Relaxed point defects in GeNi6O8 (Fm-3m)

Each is one defect in a periodic cell, named by the atoms that it adds and removes. Nearby atoms may have rearranged, and its site needn't be the most stable one. Unless it was free, the lattice is the bulk crystal's, which may come from another functional.

One O vacancy (Ge6Ni36O47), relaxed in r2SCAN+U:
89
Lattice="4.1675 -8.3427 -4.1675 8.3465 4.179 -4.1713 25.0395 4.1866 -4.1637" pbc="T T T"
O 27.123 -2.071 -10.417
Ni 29.216 -2.063 -10.407
O 31.296 -2.067 -10.403
Ni 31.291 0.013 -10.409
Ni 33.383 2.106 -10.419
O 33.38 0.017 -10.222
O 23.134 0.03 -8.356
O 25.018 1.917 -8.356
Ge 12.517 -4.158 -8.334
O 14.422 -4.16 -8.334
O 22.758 -4.157 -8.332
O 27.316 -4.151 -8.327
O 20.859 -2.262 -8.334
O 29.228 -2.254 -8.314
Ni 18.772 -2.079 -8.333
Ni 22.944 -2.063 -8.341
Ni 27.13 -2.064 -8.326
O 16.685 -1.897 -8.336
O 25.033 -1.875 -8.337
Ge 25.03 0.02 -8.338
O 26.927 0.022 -8.338
Ni 27.111 2.108 -8.343
O 29.206 2.291 -8.336
O 27.312 4.192 -8.333
Ge 29.211 4.189 -8.337
O 31.108 4.189 -8.338
Ni 31.301 6.278 -8.338
O 20.859 -4.159 -6.436
O 12.535 -4.148 -6.437
O 16.672 -0.011 -6.438
O 25.031 0.02 -6.444
O 20.865 4.184 -6.442
O 10.431 -6.249 -6.252
O 14.601 -6.238 -6.251
Ni 18.772 -4.158 -6.253
Ni 14.623 -4.082 -6.273
O 10.439 -2.078 -6.253
Ni 16.605 -2.099 -6.274
O 18.76 -2.076 -6.251
Ni 22.945 0.02 -6.259
Ni 27.123 0.012 -6.251
O 14.604 2.08 -6.254
O 18.775 2.094 -6.254
Ni 20.867 2.095 -6.255
O 22.951 2.102 -6.263
Ni 25.031 2.107 -6.259
O 27.122 2.101 -6.251
Ni 18.775 4.186 -6.251
Ni 22.955 4.183 -6.252
Ni 12.522 -6.241 -6.247
Ni 16.684 -6.248 -6.249
Ni 10.438 -4.159 -6.247
Ni 12.6 -2.065 -6.239
Ni 20.857 -2.074 -6.249
O 22.948 -2.073 -6.249
Ni 14.589 -0.076 -6.24
Ni 18.764 0.003 -6.246
Ni 16.683 2.085 -6.248
Ni 27.13 4.194 -6.246
O 16.685 -4.161 -6.071
O 12.522 0 -6.064
O 20.859 0.011 -6.063
O 16.693 4.182 -6.064
O 25.043 4.194 -6.055
Ni 14.589 -2.066 -4.25
O 6.441 -4.189 -4.153
Ge 8.338 -4.172 -4.164
O 10.234 -4.172 -4.161
O 8.338 -2.277 -4.164
Ni 6.252 -2.092 -4.164
Ni 10.43 -2.084 -4.171
O 12.522 -1.889 -4.174
O 10.619 0.006 -4.169
Ge 12.512 0.011 -4.163
O 14.413 0 -4.173
O 12.52 1.903 -4.17
O 20.867 1.909 -4.166
Ni 10.432 2.096 -4.167
Ni 14.61 2.09 -4.171
Ni 18.78 2.099 -4.161
O 8.349 2.289 -4.169
O 16.694 2.284 -4.162
O 14.796 4.178 -4.171
Ge 16.694 4.182 -4.167
Ni 6.277 -6.277 -4.085
O 4.175 0.001 -2.275
Ni 4.175 -2.089 -2.088
Ni 6.263 -0.001 -2.087
Ni 4.172 2.088 -2.085
